Relaxed point defects in SiGe5Sn2 (I-4)

Each is one defect in a periodic cell, named by the atoms that it adds and removes. Nearby atoms may have rearranged, and its site needn't be the most stable one. Unless it was free, the lattice is the bulk crystal's, which may come from another functional.

One Sn vacancy (Ge30Si6Sn11, charge -2), loosely relaxed in r2SCAN:
47
Lattice="2.936 -8.8081 -5.8316 2.936 8.8081 -5.8316 8.8081 -2.936 5.8316" pbc="T T T"
Si 5.873 -0.006 -11.638
Ge 5.834 2.894 -8.669
Ge 5.938 -2.87 -8.645
Sn 8.711 -0.072 -8.623
Ge 4.371 -4.221 -7.283
Ge 4.59 1.473 -7.002
Ge 7.119 -1.42 -6.918
Sn 5.885 -5.879 -5.849
Si 3.009 -2.888 -5.771
Si 8.794 -2.915 -5.832
Sn 11.725 0.01 -5.794
Si 2.973 2.911 -5.812
Si 8.746 2.897 -5.81
Sn 5.87 5.849 -5.83
Ge 4.525 -1.163 -4.825
Ge 7.233 1.184 -4.832
Ge 4.25 -7.356 -4.362
Ge 7.511 -4.369 -4.401
Ge 13.379 -4.39 -4.348
Ge 10.111 -1.508 -4.338
Ge 4.23 4.387 -4.344
Sn 5.793 -2.836 -3.061
Sn 5.953 2.826 -3.057
Ge 3.014 -0.095 -3.005
Ge 8.734 0.068 -2.982
Ge 8.807 -5.885 -2.911
Sn 11.753 2.935 -2.901
Ge 8.795 5.859 -2.912
Sn 11.828 -2.885 -2.787
Ge 4.468 -4.535 -1.503
Ge 7.302 -1.318 -1.495
Ge 4.429 1.298 -1.504
Ge 10.31 1.258 -1.467
Ge 7.281 4.525 -1.485
Ge 10.29 -10.45 -1.421
Ge 7.285 -7.162 -1.449
Ge 10.32 -4.595 -1.442
Ge 1.464 -1.275 -1.447
Sn 8.811 -2.942 -0.01
Si 5.844 -0.018 -0.025
Sn 8.83 2.936 0.004
Ge 10.467 -7.307 1.44
Ge 7.155 -4.443 1.415
Ge 10.459 -1.457 1.446
Ge 7.16 1.434 1.414
Ge 4.531 -1.433 1.466
Sn 8.799 -0.004 2.922

One Sn vacancy (Ge30Si6Sn11, charge -4), loosely relaxed in r2SCAN:
47
Lattice="2.936 -8.8081 -5.8316 2.936 8.8081 -5.8316 8.8081 -2.936 5.8316" pbc="T T T"
Si 5.882 -0.004 -11.65
Ge 5.803 2.888 -8.673
Ge 5.978 -2.858 -8.636
Sn 8.699 -0.076 -8.611
Ge 4.382 -4.215 -7.271
Ge 4.689 1.441 -6.877
Ge 7.099 -1.391 -6.834
Si 8.8 -2.908 -5.862
Si 2.973 2.905 -5.881
Sn 5.884 -5.888 -5.835
Si 3.007 -2.874 -5.793
Sn 11.732 0.014 -5.793
Si 8.724 2.889 -5.841
Sn 5.859 5.849 -5.839
Ge 4.528 -1.187 -4.779
Ge 7.202 1.171 -4.836
Ge 7.522 -4.367 -4.391
Ge 4.193 4.378 -4.355
Ge 4.238 -7.358 -4.344
Ge 13.402 -4.381 -4.324
Ge 10.133 -1.539 -4.313
Sn 5.802 -2.851 -3.061
Sn 5.94 2.825 -3.09
Ge 3.007 -0.079 -3.042
Ge 8.714 0.068 -3.048
Ge 8.814 -5.878 -2.921
Sn 11.737 2.925 -2.914
Ge 8.793 5.858 -2.929
Sn 11.879 -2.846 -2.768
Ge 4.451 -4.542 -1.504
Ge 1.462 -1.278 -1.462
Ge 7.3 -1.308 -1.493
Ge 10.272 1.246 -1.467
Ge 4.419 1.3 -1.504
Ge 7.279 4.516 -1.476
Ge 10.285 -10.447 -1.419
Ge 7.292 -7.17 -1.443
Ge 10.34 -4.58 -1.443
Sn 8.794 -2.943 -0.026
Si 5.841 -0.014 -0.036
Sn 8.845 2.943 -0.004
Ge 10.493 -7.299 1.45
Ge 7.14 -4.461 1.416
Ge 10.447 -1.444 1.433
Ge 7.163 1.434 1.418
Ge 4.517 -1.42 1.471
Sn 8.807 -0.002 2.916

One Sn vacancy (Ge30Si6Sn11, charge -1, atomic moments summing to 0.6 μB), loosely relaxed in r2SCAN:
47
Lattice="2.936 -8.8081 -5.8316 2.936 8.8081 -5.8316 8.8081 -2.936 5.8316" pbc="T T T"
Ge 5.925 -2.856 -8.612
Sn 8.714 -0.061 -8.62
Ge 5.853 2.878 -8.649
Ge 4.364 -4.242 -7.277
Ge 4.566 1.491 -6.969
Ge 7.163 -1.434 -6.893
Sn 5.885 -5.878 -5.839
Si 2.994 -2.918 -5.773
Si 8.804 -2.933 -5.796
Sn 11.726 -0.004 -5.788
Si 8.757 2.911 -5.829
Si 2.943 2.95 -5.807
Sn 5.87 5.861 -5.839
Ge 4.516 -1.202 -4.858
Ge 7.236 1.214 -4.861
Ge 4.252 -7.365 -4.359
Ge 7.515 -4.388 -4.382
Ge 13.404 -4.378 -4.353
Ge 10.118 -1.511 -4.321
Ge 4.234 4.406 -4.346
Sn 5.802 -2.83 -3.07
Ge 3.03 -0.064 -3.038
Ge 8.716 0.058 -2.995
Sn 5.935 2.829 -3.05
Ge 8.809 -5.901 -2.903
Ge 8.799 5.861 -2.911
Sn 11.837 -2.901 -2.776
Ge 4.47 -4.521 -1.51
Ge 1.485 -1.277 -1.483
Ge 7.286 -1.312 -1.497
Ge 4.428 1.295 -1.501
Ge 10.284 1.291 -1.49
Ge 7.28 4.532 -1.492
Ge 10.29 -10.454 -1.42
Ge 7.294 -7.172 -1.44
Ge 10.32 -4.611 -1.443
Sn 8.81 -2.944 -0.031
Si 0.019 -0.004 0.007
Si 5.837 -0.015 -0.016
Sn 8.821 2.947 0.021
Ge 7.154 -4.438 1.407
Ge 10.445 -1.45 1.426
Ge 7.162 1.43 1.417
Ge 10.46 -7.332 1.462
Ge 4.53 -1.442 1.472
Sn 8.815 -5.865 2.915
Sn 8.796 -0.014 2.921

One Sn vacancy (Ge30Si6Sn11, charge -3, atomic moments summing to 0.6 μB), loosely relaxed in r2SCAN:
47
Lattice="2.936 -8.8081 -5.8316 2.936 8.8081 -5.8316 8.8081 -2.936 5.8316" pbc="T T T"
Si 5.872 -0.009 -11.642
Ge 5.828 2.896 -8.676
Ge 5.959 -2.868 -8.647
Sn 8.71 -0.079 -8.623
Ge 4.379 -4.218 -7.277
Ge 4.631 1.465 -6.957
Ge 7.113 -1.408 -6.893
Si 8.795 -2.912 -5.855
Sn 5.887 -5.884 -5.842
Si 3.002 -2.888 -5.784
Sn 11.723 0.005 -5.792
Si 2.975 2.908 -5.84
Si 8.739 2.896 -5.825
Sn 5.864 5.848 -5.829
Ge 4.503 -1.183 -4.786
Ge 7.223 1.189 -4.824
Ge 4.244 -7.36 -4.354
Ge 7.517 -4.363 -4.397
Ge 13.387 -4.385 -4.328
Ge 10.116 -1.529 -4.329
Ge 4.213 4.379 -4.344
Sn 5.798 -2.842 -3.063
Sn 5.953 2.833 -3.07
Ge 3.004 -0.087 -3.015
Ge 8.733 0.068 -3.016
Ge 8.807 -5.882 -2.919
Sn 11.744 2.931 -2.907
Ge 8.79 5.857 -2.924
Sn 11.847 -2.865 -2.779
Ge 4.462 -4.535 -1.5
Ge 7.308 -1.313 -1.5
Ge 4.426 1.302 -1.505
Ge 10.297 1.251 -1.464
Ge 7.285 4.52 -1.473
Ge 10.283 -10.451 -1.42
Ge 7.288 -7.168 -1.445
Ge 10.326 -4.588 -1.442
Ge 1.459 -1.279 -1.447
Sn 8.807 -2.938 -0.016
Si 5.85 -0.015 -0.04
Sn 8.842 2.939 0.001
Ge 10.473 -7.307 1.444
Ge 7.15 -4.449 1.415
Ge 10.456 -1.448 1.446
Ge 7.162 1.434 1.417
Ge 4.53 -1.421 1.462
Sn 8.803 -0.004 2.92

One Ge vacancy (Ge29Si6Sn12, charge -2), loosely relaxed in r2SCAN:
47
Lattice="2.936 -8.8081 -5.8316 2.936 8.8081 -5.8316 8.8081 -2.936 5.8316" pbc="T T T"
Ge 5.85 -2.941 -8.715
Ge 7.389 -1.509 -7.393
Ge 4.4 1.697 -7.267
Ge 4.433 -4.316 -7.19
Si 8.812 -2.875 -5.891
Si 2.956 -2.99 -5.817
Sn 5.847 -0.012 -5.837
Si 3.155 -8.64 -5.666
Sn 5.646 -6.184 -5.509
Ge 7.472 -4.403 -4.546
Ge 13.435 -4.328 -4.433
Ge 4.239 -1.519 -4.364
Ge 10.126 -1.487 -4.404
Ge 7.499 1.503 -4.398
Ge 4.226 4.413 -4.399
Sn 5.597 -8.439 -3.204
Ge 3.19 -6.185 -3.007
Ge 8.794 -5.833 -2.947
Sn 5.907 -2.994 -2.935
Sn 11.789 -2.934 -2.901
Ge 2.951 -0.017 -2.892
Ge 8.804 -0.002 -2.929
Sn 5.84 2.937 -2.911
Ge 7.264 -7.171 -1.515
Ge 4.409 -4.616 -1.467
Ge 7.309 4.593 -1.463
Ge 10.349 -10.508 -1.391
Ge 10.327 -4.597 -1.448
Ge 1.387 -1.276 -1.432
Ge 7.325 -1.329 -1.449
Ge 10.288 1.315 -1.439
Ge 4.379 1.352 -1.383
Sn 8.819 -8.819 -0.054
Sn 2.934 -2.927 -0.056
Si 5.889 -5.852 -0.011
Sn 8.84 -2.946 0.007
Si 5.858 -0.013 -0.029
Si 11.721 0.007 0.014
Sn 8.809 2.969 0.028
Ge 10.535 -7.451 1.437
Ge 7.174 -4.422 1.442
Ge 4.47 -1.359 1.426
Ge 7.155 1.444 1.434
Ge 10.446 -1.437 1.477
Sn 8.859 -5.908 2.9
Ge 5.856 -2.881 2.917
Sn 8.79 0.007 2.961

One Ge vacancy (Ge29Si6Sn12, charge -4), loosely relaxed in r2SCAN:
47
Lattice="2.936 -8.8081 -5.8316 2.936 8.8081 -5.8316 8.8081 -2.936 5.8316" pbc="T T T"
Ge 5.857 -2.923 -8.716
Ge 7.427 -1.563 -7.35
Ge 4.446 1.733 -7.344
Ge 4.442 -4.281 -7.176
Si 8.78 -2.917 -5.853
Sn 5.861 0.008 -5.885
Si 2.946 2.926 -5.841
Si 3.225 -8.534 -5.578
Sn 5.52 -6.167 -5.482
Ge 7.445 -4.457 -4.507
Ge 13.482 -4.287 -4.416
Ge 4.249 -1.491 -4.395
Ge 10.131 -1.488 -4.412
Ge 7.482 1.509 -4.399
Ge 4.232 4.41 -4.389
Sn 5.571 -8.605 -3.309
Ge 3.205 -6.171 -3.253
Ge 8.765 -5.868 -2.933
Sn 5.892 -2.986 -2.939
Sn 11.779 -2.921 -2.905
Ge 2.953 -0.014 -2.885
Ge 8.813 0.007 -2.939
Sn 5.826 2.926 -2.874
Ge 7.194 -7.252 -1.549
Ge 4.35 -4.648 -1.533
Ge 10.298 -4.571 -1.449
Ge 7.309 -1.299 -1.45
Ge 1.393 -1.227 -1.357
Ge 10.299 1.32 -1.429
Ge 7.318 4.59 -1.443
Ge 10.383 -10.516 -1.334
Ge 4.338 1.352 -1.323
Sn 8.81 -8.773 -0.068
Si 5.857 -5.869 -0.063
Si 11.738 -5.879 -0.016
Sn 2.978 -2.931 -0.043
Sn 8.81 -2.935 0.012
Si 5.852 -0.014 -0.005
Sn 8.836 2.984 0.038
Ge 7.168 -4.478 1.444
Ge 10.512 -7.379 1.456
Ge 4.548 -1.417 1.498
Ge 10.449 -1.434 1.474
Ge 7.179 1.436 1.453
Sn 8.877 -5.876 2.922
Ge 5.922 -2.921 2.917
Sn 8.805 0.009 2.979

One Ge vacancy (Ge29Si6Sn12, charge -1, atomic moments summing to 0.6 μB), loosely relaxed in r2SCAN:
47
Lattice="2.936 -8.8081 -5.8316 2.936 8.8081 -5.8316 8.8081 -2.936 5.8316" pbc="T T T"
Ge 5.853 -2.981 -8.699
Ge 7.379 -1.511 -7.416
Ge 4.426 1.676 -7.322
Ge 4.414 -4.337 -7.161
Si 8.82 -2.857 -5.908
Sn 5.859 -0.001 -5.853
Si 2.948 -2.954 -5.823
Si 3.138 -8.711 -5.589
Sn 5.709 -6.118 -5.463
Ge 7.505 -4.361 -4.512
Ge 13.402 -4.399 -4.416
Ge 4.247 -1.501 -4.371
Ge 10.134 -1.473 -4.424
Ge 7.496 1.499 -4.394
Ge 4.229 4.385 -4.398
Sn 5.607 -8.481 -3.288
Ge 3.145 -6.054 -3.068
Ge 8.795 -5.829 -2.935
Sn 5.909 -2.963 -2.927
Sn 11.778 -2.94 -2.929
Ge 2.947 -0.006 -2.883
Ge 8.811 -0.001 -2.937
Sn 5.838 2.931 -2.893
Ge 7.229 -7.177 -1.556
Ge 4.413 -4.6 -1.48
Ge 10.319 -4.574 -1.452
Ge 7.313 4.58 -1.45
Ge 10.376 -10.515 -1.35
Ge 1.399 -1.28 -1.418
Ge 7.333 -1.315 -1.448
Ge 4.379 1.334 -1.358
Ge 10.289 1.305 -1.445
Sn 8.807 -8.801 -0.081
Si 5.871 -5.859 -0.018
Sn 2.927 -2.936 -0.038
Sn 8.833 -2.939 0.011
Si 5.864 -0.024 -0.007
Si 11.742 -0.001 -0.015
Sn 8.79 2.929 0.03
Ge 10.481 -7.383 1.404
Ge 7.167 -4.421 1.431
Ge 4.502 -1.406 1.43
Ge 10.462 -1.438 1.461
Ge 7.149 1.428 1.462
Sn 8.833 -5.884 2.921
Ge 5.879 -2.901 2.952
Sn 8.802 -0.016 2.97

One Ge vacancy (Ge29Si6Sn12, charge -3, atomic moments summing to 0.6 μB), loosely relaxed in r2SCAN:
47
Lattice="2.936 -8.8081 -5.8316 2.936 8.8081 -5.8316 8.8081 -2.936 5.8316" pbc="T T T"
Ge 5.85 -2.932 -8.719
Ge 7.407 -1.546 -7.365
Ge 4.426 1.719 -7.305
Ge 4.443 -4.3 -7.183
Si 8.799 -2.899 -5.868
Sn 5.854 -0.001 -5.86
Si 2.944 -2.965 -5.838
Si 3.182 -8.597 -5.64
Sn 5.58 -6.172 -5.485
Ge 7.459 -4.427 -4.522
Ge 13.456 -4.309 -4.427
Ge 4.243 -1.505 -4.379
Ge 10.133 -1.483 -4.411
Ge 7.491 1.509 -4.398
Ge 4.227 4.411 -4.397
Sn 5.607 -8.542 -3.233
Ge 3.203 -6.172 -3.131
Ge 8.777 -5.849 -2.938
Sn 5.897 -2.99 -2.933
Sn 11.786 -2.923 -2.903
Ge 2.95 -0.015 -2.889
Ge 8.811 0.004 -2.937
Sn 5.828 2.93 -2.892
Ge 7.239 -7.213 -1.524
Ge 4.38 -4.631 -1.495
Ge 10.314 -4.582 -1.45
Ge 7.319 -1.313 -1.45
Ge 7.314 4.588 -1.451
Ge 10.36 -10.508 -1.369
Ge 1.39 -1.263 -1.402
Ge 10.296 1.32 -1.435
Ge 4.353 1.355 -1.351
Sn 8.825 -8.791 -0.057
Sn 2.955 -2.931 -0.051
Si 5.874 -5.861 -0.039
Sn 8.824 -2.942 0.01
Si 5.854 -0.011 -0.023
Si 11.735 -0.005 0.001
Sn 8.822 2.973 0.036
Ge 10.527 -7.407 1.449
Ge 7.164 -4.446 1.443
Ge 7.161 1.442 1.443
Ge 4.51 -1.393 1.452
Ge 10.442 -1.433 1.479
Sn 8.864 -5.891 2.899
Ge 5.881 -2.899 2.915
Sn 8.793 0.014 2.971

One Si vacancy (Ge30Si5Sn12, charge -2), loosely relaxed in r2SCAN:
47
Lattice="2.936 -8.8081 -5.8316 2.936 8.8081 -5.8316 8.8081 -2.936 5.8316" pbc="T T T"
Ge 5.802 -2.886 -8.785
Ge 4.42 -4.27 -7.26
Ge 7.384 -1.653 -7.322
Ge 4.37 1.639 -7.304
Sn 5.87 -0.014 -5.863
Si 2.945 -2.97 -5.831
Si 8.827 -2.93 -5.839
Si 8.802 2.929 -5.819
Sn 5.807 -5.962 -5.714
Ge 3.941 -7.626 -4.662
Ge 13.662 -4.096 -4.656
Ge 7.519 -4.402 -4.422
Ge 4.239 -1.499 -4.393
Ge 10.143 -1.497 -4.379
Ge 7.487 1.485 -4.389
Ge 4.213 4.417 -4.403
Sn 5.793 -8.728 -2.997
Ge 3.005 -5.948 -2.964
Sn 11.825 -3.019 -2.99
Ge 8.813 -5.884 -2.89
Sn 5.884 -2.949 -2.918
Ge 2.892 -0.045 -2.883
Ge 8.823 0.013 -2.909
Sn 5.859 2.955 -2.902
Ge 7.307 -7.213 -1.451
Ge 4.405 -4.578 -1.455
Ge 10.327 -4.564 -1.437
Ge 7.329 -1.303 -1.431
Ge 4.394 1.318 -1.438
Ge 10.279 1.35 -1.42
Ge 7.344 4.554 -1.425
Ge 10.536 -10.718 -1.277
Ge 1.195 -1.036 -1.308
Sn 8.9 -8.886 -0.015
Sn 2.856 -2.852 -0.04
Sn 8.827 -2.941 0.029
Si 5.859 0 0.003
Si 11.738 0.007 -0.022
Sn 8.884 3.005 0.146
Ge 4.543 -1.435 1.448
Ge 10.459 -7.335 1.471
Ge 7.154 -4.442 1.452
Ge 10.462 -1.417 1.457
Ge 7.174 1.436 1.453
Sn 8.839 -5.821 2.96
Ge 5.919 -2.916 2.961
Sn 8.773 -0.062 2.999

One Si vacancy (Ge30Si5Sn12, charge -4), loosely relaxed in r2SCAN:
47
Lattice="2.936 -8.8081 -5.8316 2.936 8.8081 -5.8316 8.8081 -2.936 5.8316" pbc="T T T"
Ge 5.802 -2.894 -8.808
Ge 4.407 -4.271 -7.266
Ge 7.383 -1.653 -7.329
Ge 4.366 1.645 -7.305
Si 8.824 -2.925 -5.854
Sn 5.886 -0.009 -5.879
Si 2.952 -2.961 -5.835
Sn 5.79 -5.971 -5.742
Ge 3.888 -7.67 -4.706
Ge 13.685 -4.128 -4.642
Ge 7.511 -4.402 -4.426
Ge 4.244 -1.479 -4.393
Ge 10.146 -1.477 -4.399
Ge 7.503 1.495 -4.397
Ge 4.23 4.398 -4.39
Sn 5.777 -8.741 -3.06
Ge 2.993 -5.954 -3.021
Sn 11.832 -3 -3.018
Ge 8.812 -5.88 -2.915
Sn 5.879 -2.956 -2.923
Ge 2.886 -0.083 -2.855
Ge 8.828 0.005 -2.919
Sn 5.864 2.947 -2.905
Ge 7.271 -7.194 -1.463
Ge 4.386 -4.595 -1.451
Ge 10.339 -4.562 -1.454
Ge 7.328 -1.306 -1.426
Ge 4.41 1.294 -1.435
Ge 10.303 1.336 -1.417
Ge 7.361 4.569 -1.432
Ge 1.213 -1.018 -1.157
Ge 10.521 -10.7 -1.137
Sn 8.866 -8.831 -0.084
Sn 2.869 -2.882 -0.093
Si 5.878 -5.848 -0.008
Sn 8.832 -2.949 0.027
Si 5.86 -0.008 0.005
Si 11.732 -0.015 0.008
Sn 8.893 3.005 0.109
Ge 4.547 -1.48 1.438
Ge 10.415 -7.303 1.47
Ge 7.164 -4.426 1.5
Ge 10.449 -1.444 1.5
Ge 7.201 1.424 1.46
Sn 8.887 -5.779 3.018
Ge 5.944 -2.842 2.979
Sn 8.738 -0.083 3.029

One Si vacancy (Ge30Si5Sn12, charge -1, atomic moments summing to 0.6 μB), loosely relaxed in r2SCAN:
47
Lattice="2.936 -8.8081 -5.8316 2.936 8.8081 -5.8316 8.8081 -2.936 5.8316" pbc="T T T"
Ge 5.834 -2.883 -8.807
Ge 4.411 -4.249 -7.275
Ge 7.374 -1.623 -7.33
Ge 4.377 1.638 -7.318
Si 8.826 -2.918 -5.859
Sn 5.862 -0.002 -5.854
Si 2.942 -2.945 -5.839
Si 8.803 2.935 -5.811
Sn 5.82 -5.938 -5.723
Ge 3.932 -7.618 -4.708
Ge 13.629 -4.121 -4.695
Ge 7.52 -4.377 -4.432
Ge 4.232 -1.495 -4.38
Ge 10.135 -1.482 -4.402
Ge 7.493 1.484 -4.388
Ge 4.225 4.392 -4.402
Sn 5.791 -8.715 -3.022
Ge 3.007 -5.933 -2.983
Sn 11.819 -2.988 -3.015
Ge 8.811 -5.868 -2.904
Sn 5.884 -2.941 -2.916
Ge 8.817 0.008 -2.908
Sn 5.862 2.939 -2.892
Ge 2.889 -0.04 -2.848
Ge 8.864 5.879 -2.842
Ge 7.296 -7.19 -1.473
Ge 4.419 -4.585 -1.466
Ge 10.333 -4.555 -1.461
Ge 7.33 -1.307 -1.429
Ge 4.403 1.31 -1.415
Ge 10.275 1.327 -1.417
Ge 7.336 4.543 -1.423
Ge 1.217 -1.098 -1.259
Ge 10.512 -10.711 -1.22
Sn 8.878 -8.847 -0.024
Sn 2.888 -2.887 -0.019
Sn 8.832 -2.939 0.023
Si 5.865 -0.015 0.016
Si 11.735 -0.003 -0.015
Sn 8.866 2.974 0.135
Ge 10.459 -7.322 1.459
Ge 7.169 -4.439 1.46
Ge 4.555 -1.449 1.464
Ge 10.463 -1.439 1.472
Ge 7.168 1.415 1.477
Sn 8.831 -5.829 2.981
Sn 8.78 -0.078 3.021

One Si vacancy (Ge30Si5Sn12, charge -3, atomic moments summing to 0.6 μB), loosely relaxed in r2SCAN:
47
Lattice="2.936 -8.8081 -5.8316 2.936 8.8081 -5.8316 8.8081 -2.936 5.8316" pbc="T T T"
Ge 5.804 -2.892 -8.79
Ge 4.418 -4.276 -7.258
Ge 7.388 -1.652 -7.325
Ge 4.37 1.644 -7.302
Sn 5.882 -0.012 -5.872
Si 2.947 -2.969 -5.836
Si 8.826 -2.929 -5.848
Sn 5.801 -5.969 -5.72
Ge 3.922 -7.649 -4.674
Ge 13.66 -4.121 -4.629
Ge 7.517 -4.401 -4.422
Ge 4.243 -1.492 -4.397
Ge 10.143 -1.489 -4.387
Ge 7.495 1.493 -4.39
Ge 4.219 4.407 -4.394
Sn 5.79 -8.733 -3.026
Ge 3.001 -5.948 -2.989
Sn 11.821 -3.009 -2.996
Ge 8.811 -5.885 -2.905
Sn 5.88 -2.954 -2.92
Ge 2.895 -0.062 -2.879
Ge 8.826 0.01 -2.915
Sn 5.859 2.954 -2.902
Ge 7.294 -7.205 -1.453
Ge 4.395 -4.584 -1.447
Ge 10.326 -4.565 -1.441
Ge 7.328 -1.304 -1.429
Ge 4.401 1.306 -1.437
Ge 10.289 1.349 -1.419
Ge 7.355 4.564 -1.43
Ge 10.519 -10.695 -1.226
Ge 1.215 -1.034 -1.248
Sn 2.861 -2.867 -0.064
Sn 8.883 -8.859 -0.046
Si 5.873 -5.866 0.001
Sn 8.827 -2.944 0.032
Si 5.857 -0.006 0.001
Si 11.735 0 -0.012
Sn 8.883 3.007 0.13
Ge 4.542 -1.455 1.441
Ge 10.439 -7.323 1.47
Ge 7.159 -4.438 1.477
Ge 10.458 -1.426 1.475
Ge 7.185 1.429 1.452
Sn 8.867 -5.803 2.982
Ge 5.927 -2.879 2.96
Sn 8.757 -0.065 3.005

One interstitial Sn atom (Ge30Si6Sn13, charge +2), loosely relaxed in r2SCAN:
49
Lattice="2.936 -8.8081 -5.8316 2.936 8.8081 -5.8316 8.8081 -2.936 5.8316" pbc="T T T"
Ge 5.871 -2.952 -8.755
Sn 8.87 -0.052 -8.736
Ge 4.369 4.431 -7.405
Ge 4.393 -4.283 -7.293
Ge 7.377 -1.669 -7.293
Ge 4.313 1.479 -7.202
Sn 5.969 -5.885 -5.931
Si 8.818 -2.962 -5.866
Si 2.968 -2.947 -5.89
Sn 11.735 -0.049 -5.872
Sn 5.924 -0.06 -5.806
Ge 4.461 -7.582 -4.624
Ge 7.541 -4.416 -4.416
Ge 13.414 -4.404 -4.404
Ge 4.268 -1.55 -4.413
Ge 10.118 -1.528 -4.424
Ge 7.564 1.48 -4.434
Ge 4.236 4.334 -4.345
Sn 3.096 -6.083 -3.027
Ge 8.836 -5.918 -2.976
Sn 11.726 -2.999 -2.974
Ge 2.989 -0.057 -2.96
Ge 8.837 -0.024 -2.988
Sn 5.939 2.889 -2.955
Sn 5.92 -2.961 -2.95
Ge 7.356 -7.183 -1.477
Ge 10.31 -4.63 -1.489
Ge 1.494 -1.376 -1.487
Ge 7.36 -1.3 -1.502
Ge 4.485 1.256 -1.505
Ge 10.275 1.292 -1.465
Ge 7.324 4.556 -1.463
Ge 10.337 -10.475 -1.434
Ge 4.529 -4.555 -1.396
Sn 8.865 -2.93 -0.102
Si 5.936 -0.009 -0.069
Si 5.923 -5.909 -0.041
Si 11.692 -0.067 0.038
Sn 8.828 2.95 -0.016
Sn 3.066 -2.893 0.146
Ge 10.416 -7.311 1.346
Ge 7.091 -4.297 1.283
Ge 7.206 1.411 1.4
Ge 10.406 -1.517 1.481
Ge 4.716 -1.372 1.5
Sn 8.679 -5.744 2.719
Ge 5.903 -2.942 2.931
Sn 8.802 -0.027 2.907
Si 8.833 -3.038 5.753

One interstitial Sn atom (Ge30Si6Sn13, charge -2, atomic moments summing to 1 μB), loosely relaxed in r2SCAN:
49
Lattice="2.936 -8.8081 -5.8316 2.936 8.8081 -5.8316 8.8081 -2.936 5.8316" pbc="T T T"
Ge 5.73 2.94 -8.753
Ge 6.634 -3.635 -8.187
Ge 7.522 -1.579 -7.26
Ge 4.323 1.646 -7.206
Sn 6.383 -5.493 -6.289
Ge 3.822 -5.261 -6.153
Sn 5.85 -0.054 -5.877
Si 8.917 -2.823 -5.788
Ge 4.1 -7.203 -4.538
Ge 13.243 -4.295 -4.522
Ge 7.598 1.411 -4.509
Ge 4.346 4.325 -4.522
Ge 7.641 -4.272 -4.36
Ge 4.187 -1.527 -4.427
Ge 10.174 -1.384 -4.371
Sn 5.96 2.835 -3.118
Sn 5.785 -8.67 -3.049
Sn 5.845 -2.953 -2.962
Ge 2.88 -0.019 -2.973
Ge 8.686 5.917 -2.96
Ge 8.825 -5.836 -2.927
Sn 11.706 -2.865 -2.934
Ge 8.794 -0.001 -2.937
Sn 11.571 2.985 -2.86
Sn 12.969 -5.993 -2.545
Ge 4.504 1.231 -1.591
Ge 10.206 -10.393 -1.536
Ge 7.299 -7.125 -1.508
Ge 4.378 -4.582 -1.504
Ge 7.258 -1.283 -1.472
Ge 7.178 4.587 -1.548
Ge 10.255 -4.503 -1.405
Ge 1.349 -1.253 -1.449
Ge 10.175 1.33 -1.38
Si 11.628 -11.683 -0.057
Si 5.861 -5.849 -0.078
Sn 2.934 -2.889 -0.108
Si 5.833 0.013 -0.054
Sn 8.655 3.024 -0.073
Sn 8.799 -8.712 -0.038
Si 11.696 -5.9 -0.04
Sn 8.717 -2.896 -0.006
Si 11.661 0.013 0.002
Ge 7.06 -4.382 1.441
Ge 4.497 -1.383 1.394
Ge 7.109 1.468 1.386
Ge 10.313 -7.192 1.518
Ge 10.377 -1.412 1.454
Sn 8.808 0.105 2.929

One interstitial Sn atom (Ge30Si6Sn13, charge -4), loosely relaxed in r2SCAN:
49
Lattice="2.936 -8.8081 -5.8316 2.936 8.8081 -5.8316 8.8081 -2.936 5.8316" pbc="T T T"
Ge 5.892 -2.903 -8.787
Ge 4.489 -4.198 -7.251
Ge 7.387 -1.581 -7.316
Ge 4.453 1.687 -7.292
Si 2.995 -2.936 -5.896
Si 8.795 -2.87 -5.863
Sn 5.753 5.858 -5.911
Sn 5.878 -0.005 -5.832
Si 8.699 2.902 -5.821
Sn 6.011 -5.769 -5.72
Ge 4.289 -7.335 -4.427
Ge 13.48 -4.258 -4.385
Ge 4.302 -1.579 -4.383
Ge 10.123 -1.459 -4.392
Ge 4.199 4.358 -4.41
Ge 7.732 -4.348 -4.265
Ge 7.45 1.51 -4.329
Ge 9.754 -5.642 -3.757
Ge 9.213 -8.022 -3.485
Ge 2.974 -5.844 -2.989
Ge 3.013 -0.067 -2.981
Sn 5.96 -2.953 -2.895
Sn 11.778 -2.889 -2.887
Ge 8.855 0.035 -2.924
Sn 5.809 2.933 -2.859
Sn 5.909 -8.686 -2.835
Ge 7.387 -6.829 -1.554
Ge 10.128 -10.353 -1.465
Ge 10.336 -4.66 -1.54
Ge 1.386 -1.255 -1.518
Ge 10.371 1.442 -1.527
Ge 4.397 -4.551 -1.436
Ge 7.334 -1.208 -1.397
Ge 4.348 1.294 -1.4
Ge 7.31 4.616 -1.446
Si 11.733 -11.649 -0.075
Sn 8.648 -8.68 -0.091
Sn 8.8 -3.036 -0.126
Si 11.755 0.023 -0.116
Si 5.737 0.027 0.042
Sn 8.838 3.074 0.095
Sn 8.439 0.35 0.955
Ge 10.475 -7.339 1.308
Ge 10.517 -1.539 1.293
Ge 7.09 -4.415 1.381
Ge 4.402 -1.452 1.404
Sn 8.859 -5.843 2.731
Ge 5.795 -2.911 2.821
Sn 9.585 -0.711 3.688
